Relaxed structures from a DFT study of a free-standing 1.04 nm thick (100) film of RhAl (Pm-3m); 7 atomic layers, both faces Al-terminated

They can include metastable forms, forms that only their symmetry keeps from distorting, and reference structures, such as a clean host or a free molecule. Many lattices were held, and may come from another functional.

A film (4 Al and 3 Rh atoms), relaxed in PBEsol:
7
Lattice="2.9774 0 0 0 2.9774 0 0 0 23.9" pbc="T T F"
Al 1.489 1.489 7.465
Rh 0 0 8.86
Al 1.489 1.489 10.448
Rh 0 0 11.95
Al 1.489 1.489 13.452
Rh 0 0 15.04
Al 1.489 1.489 16.435

A film (4 Al and 3 Rh atoms), relaxed in r2SCAN:
7
Lattice="2.9774 0 0 0 2.9774 0 0 0 23.9" pbc="T T F"
Al 1.489 1.489 7.451
Rh 0 0 8.834
Al 1.489 1.489 10.442
Rh 0 0 11.95
Al 1.489 1.489 13.458
Rh 0 0 15.066
Al 1.489 1.489 16.449

A film (4 Al and 3 Rh atoms, net moment 1.3 μB), relaxed in r2SCAN:
7
Lattice="2.9774 0 0 0 2.9774 0 0 0 23.9" pbc="T T F"
Al 1.489 1.489 7.488
Rh 0 0 8.901
Al 1.489 1.489 10.451
Rh 0 0 11.95
Al 1.489 1.489 13.449
Rh 0 0 14.999
Al 1.489 1.489 16.412
